Relaxed structures from a DFT study of Te on P's site at the coherent twin boundary on (111) in InP (F-43m); a rotation twin

They can include metastable forms, forms that only their symmetry keeps from distorting, and reference structures, such as a clean host or a free molecule. Many lattices were held, and may come from another functional. Learned potentials proposed many of the starting structures, and made any amorphous part.

A periodic cell with the fault and a point defect at one site (120 In, 119 P and 1 Te atoms, charge +1), relaxed in r2SCAN:
240
Lattice="12.6145 -7.283 0 0 14.566 0 0 0 34.3467" pbc="T T T"
P 6.306 -3.641 2.563
P 10.511 -3.642 2.564
P -0.001 0 2.564
P 4.204 0 2.564
P 8.409 0 2.559
P 2.102 3.64 2.564
P 6.307 3.641 2.563
P 10.512 3.641 2.564
P 0 7.282 2.563
P 4.204 7.283 2.559
P 8.409 7.283 2.564
P 2.101 10.924 2.564
In 8.408 -4.855 3.414
In 2.102 -1.214 3.415
In 6.308 -1.213 3.411
In 10.51 -1.213 3.411
In 0 2.427 3.415
In 4.205 2.428 3.414
In 8.409 2.426 3.411
In 2.103 6.069 3.411
In 6.306 6.07 3.411
In 10.512 6.069 3.415
In 0 9.709 3.414
In 4.204 9.709 3.411
P 8.408 -4.855 5.991
P 2.103 -1.215 5.993
P 6.31 -1.213 5.987
P 10.508 -1.213 5.987
P -0.001 2.428 5.992
P 4.205 2.428 5.991
P 8.409 2.423 5.987
P 2.105 6.07 5.987
P 6.303 6.07 5.987
P 10.511 6.068 5.992
P -0.001 9.708 5.992
P 4.204 9.706 5.987
In 10.51 -6.069 6.843
In 4.21 -2.432 6.832
In 8.41 -2.428 6.845
In 2.104 1.214 6.843
In 6.307 1.213 6.846
In 10.511 1.213 6.846
In 0 4.861 6.832
In 4.204 4.855 6.846
In 8.404 4.852 6.832
In 2.103 8.496 6.845
In 6.307 8.496 6.846
In -0.001 12.135 6.843
P 4.221 -2.438 9.417
P 8.411 -2.428 9.432
P 2.102 1.213 9.431
P 6.306 1.21 9.432
P 10.509 1.214 9.432
P 8.392 4.845 9.416
P -0.001 4.874 9.416
P 4.202 4.856 9.432
P 2.103 8.497 9.432
P 6.306 8.493 9.432
P 10.51 8.496 9.43
P -0.001 12.136 9.43
In 12.613 -4.833 10.244
In 10.491 6.056 10.244
In 2.121 13.339 10.244
In 6.309 -1.215 10.282
In 10.51 -1.212 10.282
In 4.206 2.428 10.276
In 8.407 2.424 10.282
In 12.613 2.424 10.275
In 2.102 6.071 10.282
In 6.303 6.068 10.282
In 4.205 9.707 10.282
In 8.406 9.711 10.275
P 2.141 -1.237 12.83
P -0.001 2.473 12.829
P 10.473 6.046 12.83
P 8.398 -4.85 12.858
P 6.307 -1.214 12.863
P 10.511 -1.215 12.863
P 4.215 2.434 12.858
P 8.409 2.427 12.863
P 2.102 6.069 12.863
P 6.307 6.069 12.863
P 0 9.697 12.858
P 4.204 9.711 12.863
In 0 0 13.427
In 6.297 -3.637 13.726
In 10.49 -3.64 13.714
In 4.216 0.016 13.713
In 8.41 0 13.715
In 2.122 3.643 13.713
In 6.316 3.646 13.726
In 10.52 3.622 13.714
In -0.001 7.272 13.726
In 4.204 7.283 13.715
In 8.397 7.299 13.713
In 2.093 10.905 13.714
P 6.303 -3.639 16.304
P 10.497 -3.593 16.297
Te 0 0 16.301
P 4.255 -0.011 16.296
P 8.41 0 16.293
P 6.311 3.644 16.303
P 10.478 3.604 16.297
P 2.118 3.691 16.297
P 0 7.278 16.304
P 4.205 7.283 16.293
P 8.36 7.271 16.296
P 2.137 10.887 16.297
In 4.212 -2.431 17.19
In 8.384 -2.404 17.177
In 6.34 1.224 17.177
In 10.504 1.18 17.177
In 0 4.863 17.19
In 4.23 4.879 17.177
In 8.403 4.851 17.19
In 2.11 8.463 17.177
In 6.275 8.507 17.177
In 10.279 -5.935 17.27
In 2.335 1.348 17.269
In 0 11.869 17.27
P 8.408 -2.426 19.749
P 6.31 1.216 19.749
P 10.514 1.212 19.749
P 4.208 4.857 19.749
P 2.103 8.495 19.749
P 6.306 8.499 19.749
P 10.497 -6.059 19.801
P 4.214 -2.432 19.754
P 2.12 1.224 19.801
P 0.001 4.866 19.754
P 8.402 4.851 19.754
P 0.001 12.12 19.801
In 8.384 -4.84 20.648
In 2.122 -1.224 20.622
In 6.313 -1.208 20.619
In 10.506 -1.212 20.619
In 4.232 2.444 20.648
In 8.413 2.421 20.619
In 0.001 2.45 20.622
In 2.11 6.071 20.619
In 6.304 6.075 20.619
In 10.494 6.059 20.622
In 0.001 9.681 20.648
In 4.204 9.705 20.619
P 8.404 -4.851 23.206
P 2.104 -1.213 23.187
P 6.308 -1.212 23.186
P 10.512 -1.214 23.185
P 0.001 2.429 23.186
P 4.213 2.433 23.206
P 8.412 2.427 23.185
P 2.105 6.069 23.186
P 6.308 6.071 23.185
P 10.513 6.07 23.186
P 0.001 9.703 23.206
P 4.205 9.711 23.185
In 6.3 -3.636 24.061
In 10.513 -3.639 24.055
In 0.001 0.001 24.051
In 4.208 0 24.055
In 8.411 0 24.054
In 2.103 3.644 24.055
In 6.317 3.647 24.061
In 10.511 3.641 24.055
In 0.001 7.274 24.061
In 4.206 7.284 24.055
In 8.409 7.282 24.055
In 2.105 10.924 24.055
P 6.306 -3.639 26.633
P 10.514 -3.641 26.629
P 0.001 0.001 26.626
P 4.206 0 26.629
P 8.411 0.001 26.628
P 2.103 3.642 26.629
P 6.311 3.644 26.633
P 10.513 3.643 26.628
P 0.001 7.281 26.633
P 4.206 7.284 26.629
P 8.411 7.283 26.628
P 2.104 10.926 26.629
In 8.41 -4.854 27.483
In 2.103 -1.213 27.485
In 6.308 -1.211 27.488
In 10.512 -1.214 27.488
In 0.001 2.428 27.486
In 4.207 2.429 27.483
In 8.413 2.428 27.487
In 2.105 6.069 27.488
In 6.309 6.072 27.488
In 10.514 6.07 27.485
In 0.001 9.711 27.483
In 4.204 9.711 27.488
P 8.41 -4.855 30.053
P 2.103 -1.213 30.055
P 6.308 -1.213 30.056
P 10.512 -1.214 30.056
P 0.001 2.428 30.055
P 4.205 2.428 30.053
P 8.411 2.428 30.056
P 2.103 6.069 30.056
P 6.308 6.07 30.056
P 10.513 6.07 30.054
P 0.001 9.711 30.053
P 4.205 9.711 30.056
In 10.512 -6.068 30.91
In 4.205 -2.427 30.91
In 8.41 -2.428 30.91
In 2.104 1.215 30.91
In 6.308 1.215 30.91
In 10.514 1.215 30.91
In 0.001 4.855 30.91
In 4.206 4.855 30.91
In 8.411 4.856 30.91
In 2.102 8.498 30.91
In 6.309 8.498 30.91
In 0.001 12.139 30.91
P 10.512 -6.069 33.482
P 4.204 -2.427 33.483
P 8.41 -2.428 33.482
P 2.102 1.214 33.482
P 6.306 1.214 33.482
P 10.513 1.215 33.482
P 0 4.855 33.483
P 4.205 4.855 33.482
P 8.41 4.856 33.482
P 2.102 8.498 33.482
P 6.308 8.497 33.482
P 0 12.139 33.482
In 6.307 -3.641 34.335
In 10.512 -3.642 34.336
In 0 0 34.335
In 4.205 0 34.336
In 8.41 0 34.332
In 2.103 3.641 34.336
In 6.308 3.642 34.335
In 10.513 3.642 34.336
In 0 7.283 34.335
In 4.205 7.283 34.332
In 8.41 7.283 34.336
In 2.102 10.925 34.336
